Relaxed structures from a DFT study of these cases:
- tricarbonyl(trimethylenemethane)ruthenium adsorbed on a full inhibitor layer of benzenethiol (bound by PhSH → C6H5* + S* + ½ H2; 1.9 per nm²) on bare Ru(0001)
- the reaction Ru(tmm)(CO)3 → Ru(tmm)(CO)2* + CO* (Ru(tmm)(CO)3 = tricarbonyl(trimethylenemethane)ruthenium) at a full inhibitor layer of benzenethiol (bound by PhSH → C6H5* + S* + ½ H2; 1.9 per nm²) on bare Ru(0001)
- the reaction [S]* + Ru(tmm)(CO)3 → [S]Ru(tmm)(CO)2* + CO (Ru(tmm)(CO)3 = tricarbonyl(trimethylenemethane)ruthenium) at a full inhibitor layer of benzenethiol (bound by PhSH → C6H5* + S* + ½ H2; 1.9 per nm²) on bare Ru(0001)
- the reaction Ru(tmm)(CO)3 → C7H5O3Ru* + H* (by C-H scission; Ru(tmm)(CO)3 = tricarbonyl(trimethylenemethane)ruthenium) at a full inhibitor layer of benzenethiol (bound by PhSH → C6H5* + S* + ½ H2; 1.9 per nm²) on bare Ru(0001)
- tricarbonyl(trimethylenemethane)ruthenium adsorbed on a full inhibitor layer of benzenethiol (bound by PhSH → C6H5* + S* + ½ H2; 1.9 per nm²), less one molecule per cell, on bare Ru(0001)
- the reaction Ru(tmm)(CO)3 → Ru(tmm)(CO)2* + CO* (Ru(tmm)(CO)3 = tricarbonyl(trimethylenemethane)ruthenium) at a full inhibitor layer of benzenethiol (bound by PhSH → C6H5* + S* + ½ H2; 1.9 per nm²), less one molecule per cell, on bare Ru(0001)

They can include metastable forms and reference structures, such as a clean host or a free molecule. Learned potentials proposed many of the starting structures, and made any amorphous part.

A slab (C25H21O3Ru101S3), relaxed in r2SCAN+rVV10 with the first 50 atoms held:
153
Lattice="13.485 0 0 -6.7425 11.6784 0 0 0 27.5" pbc="T T F"
Ru 0 1.557 6
Ru 2.697 1.557 6
Ru 5.394 1.557 6
Ru 8.091 1.557 6
Ru 10.788 1.557 6
Ru -1.349 3.893 6
Ru 1.348 3.893 6
Ru 4.045 3.893 6
Ru 6.742 3.893 6
Ru 9.439 3.893 6
Ru -2.697 6.229 6
Ru 0 6.229 6
Ru 2.697 6.229 6
Ru 5.394 6.229 6
Ru 8.091 6.229 6
Ru -4.046 8.564 6
Ru -1.349 8.564 6
Ru 1.348 8.564 6
Ru 4.045 8.564 6
Ru 6.742 8.564 6
Ru -5.394 10.9 6
Ru -2.697 10.9 6
Ru 0 10.9 6
Ru 2.697 10.9 6
Ru 5.394 10.9 6
Ru 1.348 0.779 8.126
Ru 4.045 0.779 8.126
Ru 6.742 0.779 8.126
Ru 9.439 0.779 8.126
Ru 12.136 0.779 8.126
Ru 0 3.114 8.126
Ru 2.697 3.114 8.126
Ru 5.394 3.114 8.126
Ru 8.091 3.114 8.126
Ru 10.788 3.114 8.126
Ru -1.349 5.45 8.126
Ru 1.348 5.45 8.126
Ru 4.045 5.45 8.126
Ru 6.742 5.45 8.126
Ru 9.439 5.45 8.126
Ru -2.697 7.786 8.126
Ru 0 7.786 8.126
Ru 2.697 7.786 8.126
Ru 5.394 7.786 8.126
Ru 8.091 7.786 8.126
Ru -4.046 10.121 8.126
Ru -1.349 10.121 8.126
Ru 1.348 10.121 8.126
Ru 4.045 10.121 8.126
Ru 6.742 10.121 8.126
Ru 10.787 1.55 10.217
Ru -0.007 1.568 10.231
Ru 2.693 1.561 10.221
Ru 5.394 1.568 10.237
Ru 8.093 1.558 10.235
Ru 6.741 3.89 10.234
Ru 9.434 3.894 10.233
Ru -2.706 6.228 10.249
Ru 0.013 6.221 10.233
Ru 2.685 6.23 10.248
Ru 5.389 6.226 10.249
Ru 8.09 6.231 10.231
Ru 1.348 8.548 10.244
Ru 4.03 8.55 10.236
Ru -1.341 8.568 10.242
Ru 6.745 8.571 10.241
Ru -0.007 10.897 10.23
Ru 2.701 10.893 10.239
Ru 5.409 10.897 10.235
Ru -1.351 3.906 10.253
Ru 1.354 3.89 10.252
Ru 4.044 3.872 10.265
Ru -4.045 8.568 10.252
Ru -5.392 10.884 10.28
Ru -2.707 10.89 10.272
Ru 1.28 0.779 12.305
Ru 4.07 0.791 12.329
Ru 6.763 0.761 12.301
Ru 9.448 0.786 12.31
Ru 12.114 0.8 12.294
Ru 0.002 3.118 12.277
Ru 5.424 3.122 12.338
Ru 8.097 3.117 12.322
Ru 10.778 3.09 12.289
Ru -1.322 5.412 12.33
Ru 4.018 5.433 12.275
Ru 6.778 5.443 12.288
Ru 1.389 5.457 12.296
Ru -0.001 7.74 12.346
Ru 8.079 7.8 12.276
Ru -2.728 7.852 12.35
Ru -1.307 10.126 12.337
Ru 1.363 10.128 12.288
Ru 4.033 10.106 12.293
Ru 2.692 3.109 12.355
Ru 9.446 5.436 12.363
Ru 5.423 7.693 12.366
Ru 2.654 7.752 12.396
Ru 6.705 10.071 12.37
Ru -4.063 10.166 12.409
S 6.79 3.958 14.049
C -2.926 6.025 13.984
C 3.821 8.286 13.992
C -4.126 11.52 14.034
S 10.781 1.606 14.066
S 0.121 10.926 14.052
C 1.384 0.549 14.392
C 3.833 0.537 14.444
C -1.713 5.338 14.425
C -3.039 7.411 14.423
C 4.886 7.387 14.403
C 3.967 9.685 14.399
C 1.392 1.978 14.474
C 2.624 2.714 14.537
C -0.524 6.108 14.548
C -0.549 7.546 14.517
C 6.208 7.916 14.49
C 6.429 9.354 14.541
C 3.829 1.947 14.605
C -1.854 8.171 14.569
C 5.283 10.189 14.616
H 4.68 6.361 14.704
H 0.522 0.023 14.768
H 0.469 2.479 14.773
H -1.753 4.312 14.77
H 7.012 7.255 14.81
H -3.984 7.803 14.786
H 3.117 10.235 14.788
H -2.063 11.653 14.816
H 0.396 5.622 14.872
H 0.29 8.081 14.95
H -1.924 9.185 14.944
H 4.727 2.435 14.966
H 2.622 3.709 14.966
H 7.364 9.698 14.971
H 5.379 11.196 15
H 8.392 1.869 15.896
H 6.613 1.443 15.987
C 7.511 1.738 16.514
O 8.984 5.475 16.642
O 4.564 4.466 16.824
C 8.305 4.703 17.145
C 5.548 4.075 17.266
C 7.655 1.375 17.887
H 9.707 2.067 17.981
Ru 7.182 3.403 17.988
H 5.524 1.083 18.161
C 8.791 1.941 18.546
C 6.443 1.39 18.646
H 8.902 1.798 19.614
H 6.493 1.232 19.716
C 7.046 4.277 19.684
O 6.966 4.766 20.715

A slab (C25H21O3Ru101S3), relaxed in r2SCAN+rVV10 with the first 50 atoms held:
153
Lattice="13.485 0 0 -6.7425 11.6784 0 0 0 27.5" pbc="T T F"
Ru 0 1.557 6
Ru 2.697 1.557 6
Ru 5.394 1.557 6
Ru 8.091 1.557 6
Ru 10.788 1.557 6
Ru -1.349 3.893 6
Ru 1.348 3.893 6
Ru 4.045 3.893 6
Ru 6.742 3.893 6
Ru 9.439 3.893 6
Ru -2.697 6.229 6
Ru 0 6.229 6
Ru 2.697 6.229 6
Ru 5.394 6.229 6
Ru 8.091 6.229 6
Ru -4.046 8.564 6
Ru -1.349 8.564 6
Ru 1.348 8.564 6
Ru 4.045 8.564 6
Ru 6.742 8.564 6
Ru -5.394 10.9 6
Ru -2.697 10.9 6
Ru 0 10.9 6
Ru 2.697 10.9 6
Ru 5.394 10.9 6
Ru 1.348 0.779 8.126
Ru 4.045 0.779 8.126
Ru 6.742 0.779 8.126
Ru 9.439 0.779 8.126
Ru 12.136 0.779 8.126
Ru 0 3.114 8.126
Ru 2.697 3.114 8.126
Ru 5.394 3.114 8.126
Ru 8.091 3.114 8.126
Ru 10.788 3.114 8.126
Ru -1.349 5.45 8.126
Ru 1.348 5.45 8.126
Ru 4.045 5.45 8.126
Ru 6.742 5.45 8.126
Ru 9.439 5.45 8.126
Ru -2.697 7.786 8.126
Ru 0 7.786 8.126
Ru 2.697 7.786 8.126
Ru 5.394 7.786 8.126
Ru 8.091 7.786 8.126
Ru -4.046 10.121 8.126
Ru -1.349 10.121 8.126
Ru 1.348 10.121 8.126
Ru 4.045 10.121 8.126
Ru 6.742 10.121 8.126
Ru 10.787 1.55 10.217
Ru -0.007 1.569 10.23
Ru 2.693 1.56 10.221
Ru 5.394 1.567 10.236
Ru 8.094 1.559 10.235
Ru 6.742 3.89 10.232
Ru 9.433 3.895 10.234
Ru 0.012 6.221 10.233
Ru 2.684 6.23 10.249
Ru 5.388 6.226 10.25
Ru 8.091 6.23 10.232
Ru 1.347 8.548 10.244
Ru 4.03 8.55 10.237
Ru -1.341 8.568 10.243
Ru 6.746 8.57 10.24
Ru -0.008 10.897 10.23
Ru 2.701 10.893 10.239
Ru 5.409 10.896 10.233
Ru -1.35 3.906 10.253
Ru 1.354 3.891 10.251
Ru 4.043 3.871 10.264
Ru -2.706 6.228 10.25
Ru -4.045 8.568 10.253
Ru -5.392 10.884 10.28
Ru -2.707 10.889 10.273
Ru 1.282 0.779 12.299
Ru 4.071 0.791 12.332
Ru 6.764 0.763 12.3
Ru 9.449 0.786 12.311
Ru 12.119 0.799 12.291
Ru 0.003 3.119 12.276
Ru 5.421 3.12 12.333
Ru 8.097 3.116 12.321
Ru 10.779 3.091 12.288
Ru -1.322 5.412 12.332
Ru 4.018 5.434 12.274
Ru 6.777 5.443 12.288
Ru 1.388 5.458 12.297
Ru -0.001 7.74 12.346
Ru 8.078 7.801 12.276
Ru -1.306 10.127 12.34
Ru 1.363 10.13 12.29
Ru 4.033 10.106 12.294
Ru 2.693 3.108 12.356
Ru 9.445 5.436 12.365
Ru 5.423 7.694 12.364
Ru 2.653 7.755 12.395
Ru -2.728 7.854 12.352
Ru 6.704 10.071 12.37
Ru -4.066 10.166 12.41
S 6.778 3.95 14.044
C -2.931 6.023 13.994
C 3.817 8.29 13.993
C -4.129 11.522 14.031
S 10.796 1.603 14.055
S 0.124 10.938 14.056
C 3.837 0.523 14.447
C 1.389 0.565 14.389
C -1.717 5.335 14.429
C -3.038 7.411 14.428
C 4.883 7.392 14.403
C 3.964 9.689 14.399
C 1.417 1.993 14.48
C 2.657 2.714 14.538
C -0.525 6.103 14.55
C -0.549 7.54 14.518
C 6.206 7.921 14.488
C 6.427 9.36 14.54
C 3.854 1.931 14.61
C -1.851 8.169 14.572
C 5.281 10.195 14.615
H 4.681 6.365 14.704
H 0.519 0.048 14.76
H 0.501 2.505 14.781
H -1.755 4.307 14.769
H 7.008 7.26 14.809
H -3.983 7.814 14.778
H 3.116 10.241 14.787
H -2.069 11.63 14.824
H 0.394 5.614 14.871
H 0.294 8.075 14.943
H -1.918 9.184 14.944
H 4.756 2.4 14.985
H 2.667 3.711 14.963
H 7.36 9.704 14.974
H 5.377 11.201 15.001
H 7.842 1.932 15.607
H 8.901 4.173 15.771
C 8.232 1.712 16.594
C 9.263 3.893 16.753
H 8.151 0.682 16.92
O 5.167 4.457 16.907
C 9.303 2.508 17.106
H 9.983 4.563 17.209
C 6.115 3.988 17.352
Ru 7.654 3.208 18.173
C 9.657 2.24 18.465
H 9.6 1.221 18.828
H 10.384 2.88 18.952
C 6.672 1.993 19.271
C 7.898 4.589 19.471
O 6.111 1.228 19.911
O 8.087 5.415 20.239

A slab (C25H21O3Ru101S3), relaxed in r2SCAN+rVV10 with the first 50 atoms held:
153
Lattice="13.485 0 0 -6.7425 11.6784 0 0 0 27.5" pbc="T T F"
Ru 0 1.557 6
Ru 2.697 1.557 6
Ru 5.394 1.557 6
Ru 8.091 1.557 6
Ru 10.788 1.557 6
Ru -1.349 3.893 6
Ru 1.348 3.893 6
Ru 4.045 3.893 6
Ru 6.742 3.893 6
Ru 9.439 3.893 6
Ru -2.697 6.229 6
Ru 0 6.229 6
Ru 2.697 6.229 6
Ru 5.394 6.229 6
Ru 8.091 6.229 6
Ru -4.046 8.564 6
Ru -1.349 8.564 6
Ru 1.348 8.564 6
Ru 4.045 8.564 6
Ru 6.742 8.564 6
Ru -5.394 10.9 6
Ru -2.697 10.9 6
Ru 0 10.9 6
Ru 2.697 10.9 6
Ru 5.394 10.9 6
Ru 1.348 0.779 8.126
Ru 4.045 0.779 8.126
Ru 6.742 0.779 8.126
Ru 9.439 0.779 8.126
Ru 12.136 0.779 8.126
Ru 0 3.114 8.126
Ru 2.697 3.114 8.126
Ru 5.394 3.114 8.126
Ru 8.091 3.114 8.126
Ru 10.788 3.114 8.126
Ru -1.349 5.45 8.126
Ru 1.348 5.45 8.126
Ru 4.045 5.45 8.126
Ru 6.742 5.45 8.126
Ru 9.439 5.45 8.126
Ru -2.697 7.786 8.126
Ru 0 7.786 8.126
Ru 2.697 7.786 8.126
Ru 5.394 7.786 8.126
Ru 8.091 7.786 8.126
Ru -4.046 10.121 8.126
Ru -1.349 10.121 8.126
Ru 1.348 10.121 8.126
Ru 4.045 10.121 8.126
Ru 6.742 10.121 8.126
Ru 8.088 1.548 10.218
Ru 10.789 1.554 10.221
Ru 1.355 3.904 10.246
Ru 6.735 3.893 10.237
Ru 9.435 3.897 10.242
Ru -2.702 6.222 10.227
Ru 2.691 6.229 10.224
Ru 5.379 6.235 10.227
Ru 8.098 6.224 10.238
Ru -4.028 8.543 10.223
Ru 4.037 8.561 10.236
Ru 6.752 8.574 10.249
Ru -5.38 10.909 10.237
Ru -2.698 10.898 10.24
Ru -0.001 10.9 10.231
Ru 5.393 10.898 10.249
Ru -0.001 1.558 10.255
Ru 2.692 1.58 10.268
Ru 5.396 1.556 10.261
Ru -1.357 3.906 10.258
Ru 4.029 3.903 10.261
Ru -0.02 6.235 10.257
Ru 1.377 8.543 10.26
Ru -1.352 8.573 10.252
Ru 2.707 10.881 10.251
Ru 1.322 0.76 12.345
Ru 4.033 0.777 12.299
Ru 6.754 0.773 12.318
Ru 9.441 0.793 12.309
Ru 12.1 0.777 12.301
Ru -0.005 3.106 12.308
Ru 5.415 3.074 12.315
Ru 8.063 3.139 12.297
Ru 10.788 3.091 12.297
Ru 6.768 5.447 12.292
Ru -1.396 5.462 12.32
Ru 4.099 5.469 12.336
Ru -2.7 7.815 12.332
Ru 0.005 7.802 12.321
Ru 5.448 7.788 12.293
Ru 8.097 7.83 12.262
Ru -4.02 10.139 12.295
Ru -1.351 10.122 12.31
Ru 6.784 10.135 12.285
Ru 1.341 10.153 12.297
Ru 2.683 3.128 12.415
Ru 1.257 5.454 12.382
Ru 4.02 10.101 12.35
Ru 9.379 5.435 12.481
Ru 2.788 7.744 12.639
C 4.039 3.99 13.759
C -3.04 6.259 14.012
C 1.471 7.187 13.984
S -0.016 10.902 14.047
C -4.319 11.16 14.032
S 10.778 1.574 14.053
C 1.046 4.327 14.083
S 7.935 4.586 14.095
C 3.862 8.742 14.143
H 5.47 7.215 14.175
H 7.036 10.537 14.176
H -4.365 7.988 14.342
O 4.889 3.379 14.439
C -5.704 11.368 14.35
O 0.267 3.484 14.503
H -1.947 4.443 14.547
C -3.378 7.548 14.54
O 0.49 7.696 14.517
C 5.151 8.243 14.507
C -2.056 5.509 14.731
Ru 2.568 5.457 14.67
H -2.305 11.593 14.742
H 2.391 10.213 14.768
C 3.379 0.112 14.881
C 3.393 9.834 14.918
C 0.654 0.515 15.437
H 13.085 0.663 15.64
C -2.676 8.09 15.637
C 5.898 8.766 15.559
C -1.437 6.046 15.85
H 6.858 8.321 15.803
C 2.978 0.846 15.984
H -2.96 9.07 16.006
C 4.143 10.347 15.985
H 5.013 4.985 16.105
C 1.62 1.067 16.248
C 4.267 5.762 16.208
H 4.61 6.784 16.265
C -1.712 7.345 16.283
C 5.377 9.808 16.32
H 3.192 3.346 16.352
C 2.493 4.164 16.444
H -0.757 5.413 16.408
H 2.329 7.526 16.548
H 3.736 1.251 16.646
C 2.014 6.488 16.558
H 3.723 11.156 16.571
H 1.475 3.915 16.71
C 2.991 5.466 16.729
H 0.99 6.305 16.846
H 1.323 1.66 17.103
H -1.197 7.755 17.144
H 5.931 10.19 17.168

A slab (C25H21O3Ru101S3), relaxed in r2SCAN+rVV10 with the first 50 atoms held:
153
Lattice="13.485 0 0 -6.7425 11.6784 0 0 0 27.5" pbc="T T F"
Ru 0 1.557 6
Ru 2.697 1.557 6
Ru 5.394 1.557 6
Ru 8.091 1.557 6
Ru 10.788 1.557 6
Ru -1.349 3.893 6
Ru 1.348 3.893 6
Ru 4.045 3.893 6
Ru 6.742 3.893 6
Ru 9.439 3.893 6
Ru -2.697 6.229 6
Ru 0 6.229 6
Ru 2.697 6.229 6
Ru 5.394 6.229 6
Ru 8.091 6.229 6
Ru -4.046 8.564 6
Ru -1.349 8.564 6
Ru 1.348 8.564 6
Ru 4.045 8.564 6
Ru 6.742 8.564 6
Ru -5.394 10.9 6
Ru -2.697 10.9 6
Ru 0 10.9 6
Ru 2.697 10.9 6
Ru 5.394 10.9 6
Ru 1.348 0.779 8.126
Ru 4.045 0.779 8.126
Ru 6.742 0.779 8.126
Ru 9.439 0.779 8.126
Ru 12.136 0.779 8.126
Ru 0 3.114 8.126
Ru 2.697 3.114 8.126
Ru 5.394 3.114 8.126
Ru 8.091 3.114 8.126
Ru 10.788 3.114 8.126
Ru -1.349 5.45 8.126
Ru 1.348 5.45 8.126
Ru 4.045 5.45 8.126
Ru 6.742 5.45 8.126
Ru 9.439 5.45 8.126
Ru -2.697 7.786 8.126
Ru 0 7.786 8.126
Ru 2.697 7.786 8.126
Ru 5.394 7.786 8.126
Ru 8.091 7.786 8.126
Ru -4.046 10.121 8.126
Ru -1.349 10.121 8.126
Ru 1.348 10.121 8.126
Ru 4.045 10.121 8.126
Ru 6.742 10.121 8.126
Ru 8.089 1.553 10.214
Ru 10.789 1.553 10.221
Ru 1.349 3.889 10.209
Ru 6.739 3.897 10.212
Ru 9.432 3.901 10.245
Ru -2.703 6.223 10.234
Ru -0.012 6.233 10.247
Ru 2.701 6.223 10.238
Ru 5.387 6.241 10.218
Ru 8.098 6.224 10.244
Ru -4.029 8.543 10.232
Ru 4.036 8.565 10.226
Ru 6.751 8.567 10.249
Ru -5.372 10.908 10.239
Ru -2.694 10.9 10.209
Ru -0.007 10.897 10.23
Ru 2.702 10.882 10.249
Ru 5.387 10.897 10.247
Ru 0.008 1.559 10.264
Ru 2.696 1.571 10.264
Ru 5.385 1.567 10.27
Ru -1.351 3.902 10.257
Ru 4.04 3.896 10.274
Ru 1.372 8.549 10.26
Ru -1.355 8.569 10.26
Ru 4.036 0.806 12.343
Ru 6.76 0.777 12.316
Ru 9.431 0.795 12.307
Ru 12.098 0.78 12.298
Ru 0 3.106 12.304
Ru 8.049 3.133 12.294
Ru 10.794 3.092 12.293
Ru 4.113 5.437 12.298
Ru 6.74 5.436 12.309
Ru -1.379 5.455 12.317
Ru 1.315 5.463 12.325
Ru -2.701 7.81 12.341
Ru 0.015 7.804 12.319
Ru 5.429 7.781 12.287
Ru 8.091 7.819 12.269
Ru -4.03 10.131 12.314
Ru -1.369 10.129 12.316
Ru 4.013 10.096 12.345
Ru 6.77 10.143 12.281
Ru 1.331 10.159 12.301
Ru 1.307 0.721 12.362
Ru 5.396 3.124 12.35
Ru 2.741 3.156 12.536
Ru 9.39 5.426 12.493
Ru 2.755 7.745 12.574
C 4.068 2.29 13.831
C 1.391 3.976 13.905
S 10.758 1.574 14.047
C -2.969 6.182 14.028
C 1.452 6.986 13.978
S -0.046 10.915 14.046
S 7.918 4.572 14.097
C 3.816 8.685 14.116
H 6.84 10.413 14.114
C -4.463 10.908 14.149
H 5.371 7.115 14.171
C -5.855 11.235 14.292
O 0.422 3.367 14.42
H -4.25 7.928 14.407
H -1.831 4.361 14.479
O 0.521 7.637 14.475
C 5.068 8.13 14.53
Ru 2.613 5.44 14.562
C -3.285 7.453 14.61
C -1.941 5.425 14.68
H 2.393 10.221 14.704
C 3.38 9.81 14.867
O 4.398 2.227 14.977
H -2.547 11.039 15.141
C -3.601 11.285 15.201
C 0.444 0.378 15.37
H 12.884 0.654 15.43
C 5.801 8.619 15.605
H 4.93 4.217 15.733
C -2.57 7.946 15.715
C -1.262 5.939 15.781
H 5.164 6.041 15.848
C 4.492 5.197 15.863
H 6.733 8.133 15.88
C 4.124 10.297 15.952
H -2.868 8.895 16.146
H 2.734 3.232 16.245
C 2.67 0.318 16.288
C 1.337 0.757 16.342
H -0.516 5.315 16.258
C -1.561 7.199 16.292
C 5.314 9.699 16.336
C 2.35 4.234 16.391
C 2.601 6.585 16.449
H 3.186 7.494 16.382
C 3.257 5.32 16.548
H 3.729 11.136 16.514
H 1.346 4.318 16.788
H 1.597 6.692 16.842
H 3.358 0.591 17.079
H 1.002 1.378 17.165
H -1.027 7.581 17.153
H 5.861 10.066 17.196

A slab (C25H21O3Ru101S3), relaxed in r2SCAN+rVV10 with the first 50 atoms held:
153
Lattice="13.485 0 0 -6.7425 11.6784 0 0 0 27.5" pbc="T T F"
Ru 0 1.557 6
Ru 2.697 1.557 6
Ru 5.394 1.557 6
Ru 8.091 1.557 6
Ru 10.788 1.557 6
Ru -1.349 3.893 6
Ru 1.348 3.893 6
Ru 4.045 3.893 6
Ru 6.742 3.893 6
Ru 9.439 3.893 6
Ru -2.697 6.229 6
Ru 0 6.229 6
Ru 2.697 6.229 6
Ru 5.394 6.229 6
Ru 8.091 6.229 6
Ru -4.046 8.564 6
Ru -1.349 8.564 6
Ru 1.348 8.564 6
Ru 4.045 8.564 6
Ru 6.742 8.564 6
Ru -5.394 10.9 6
Ru -2.697 10.9 6
Ru 0 10.9 6
Ru 2.697 10.9 6
Ru 5.394 10.9 6
Ru 1.348 0.779 8.126
Ru 4.045 0.779 8.126
Ru 6.742 0.779 8.126
Ru 9.439 0.779 8.126
Ru 12.136 0.779 8.126
Ru 0 3.114 8.126
Ru 2.697 3.114 8.126
Ru 5.394 3.114 8.126
Ru 8.091 3.114 8.126
Ru 10.788 3.114 8.126
Ru -1.349 5.45 8.126
Ru 1.348 5.45 8.126
Ru 4.045 5.45 8.126
Ru 6.742 5.45 8.126
Ru 9.439 5.45 8.126
Ru -2.697 7.786 8.126
Ru 0 7.786 8.126
Ru 2.697 7.786 8.126
Ru 5.394 7.786 8.126
Ru 8.091 7.786 8.126
Ru -4.046 10.121 8.126
Ru -1.349 10.121 8.126
Ru 1.348 10.121 8.126
Ru 4.045 10.121 8.126
Ru 6.742 10.121 8.126
Ru 10.783 1.542 10.24
Ru 0 1.568 10.228
Ru 2.692 1.553 10.23
Ru 5.4 1.573 10.236
Ru 8.091 1.57 10.234
Ru 6.729 3.906 10.226
Ru 9.422 3.89 10.25
Ru 0.01 6.229 10.235
Ru 8.089 6.225 10.23
Ru 4.037 8.539 10.247
Ru -4.042 8.56 10.237
Ru -1.343 8.564 10.238
Ru 1.344 8.557 10.221
Ru 6.747 8.556 10.241
Ru 0.012 10.905 10.225
Ru 2.691 10.899 10.207
Ru 5.421 10.904 10.227
Ru -1.338 3.898 10.251
Ru 1.359 3.882 10.251
Ru 4.039 3.881 10.269
Ru -2.703 6.219 10.25
Ru 2.691 6.24 10.266
Ru 5.395 6.227 10.261
Ru -5.38 10.898 10.268
Ru -2.707 10.895 10.252
Ru 4.033 10.132 12.239
Ru 6.754 0.735 12.309
Ru 4.093 0.783 12.327
Ru -0.007 3.094 12.273
Ru 2.697 3.093 12.35
Ru 5.406 3.121 12.327
Ru 10.818 3.092 12.3
Ru 1.337 5.421 12.277
Ru 4.013 5.456 12.335
Ru 6.776 5.501 12.32
Ru 0.002 7.749 12.333
Ru -2.72 7.84 12.344
Ru 5.412 7.781 12.326
Ru 8.074 7.821 12.273
Ru 6.769 10.037 12.288
Ru -1.286 10.134 12.302
Ru 1.366 10.103 12.292
Ru 12.075 0.704 12.373
Ru 1.301 0.802 12.433
Ru 8.1 3.123 12.443
Ru -1.318 5.402 12.356
Ru 9.443 5.463 12.362
Ru 2.733 7.779 12.362
Ru -4.044 10.139 12.401
Ru 9.502 0.762 12.478
H 6.629 11.623 13.226
C 4.104 11.645 13.878
S 6.656 4.019 14.037
C -2.957 6.024 14.003
H 3.883 10.478 13.979
S 9.49 2.417 14.052
C 3.759 7.233 14.083
S 0.124 10.884 14.056
C -4.018 11.437 14.054
C 3.928 0.496 14.435
C -1.763 5.306 14.436
C -3.025 7.415 14.432
C 1.501 0.399 14.513
C 1.441 1.823 14.533
C 2.644 2.624 14.511
H 2.537 5.488 14.52
C -0.548 6.038 14.534
C -0.53 7.482 14.5
H 5.017 8.996 14.451
C 3.879 1.904 14.587
C 4.885 7.936 14.64
C -1.818 8.14 14.567
C 3.495 5.967 14.707
H -1.815 4.276 14.772
H -3.964 7.847 14.766
H -1.951 11.643 14.811
H 0.532 2.309 14.876
H 4.76 2.416 14.95
H 0.346 5.522 14.878
H 0.319 7.991 14.948
H -1.857 9.16 14.926
H -6.043 11.487 14.944
H 2.591 3.592 14.989
C 10.868 0.209 15.343
H 12.206 1.874 15.288
C 5.714 7.372 15.617
C 4.304 5.447 15.722
H 2.445 10.587 15.67
C 11.649 1.236 15.965
H 6.56 7.949 15.979
C 5.44 6.124 16.15
H 4.035 4.509 16.195
C 3.181 11.218 16.16
Ru 9.532 1.791 16.426
C 7.609 1.664 16.546
O 6.483 1.555 16.694
C 9.626 3.682 16.74
H 12.123 1.035 16.92
H 6.08 5.695 16.911
O 9.651 4.793 17.001
H 3.454 10.919 17.166
C 9.788 1.421 18.26
O 9.949 1.214 19.373
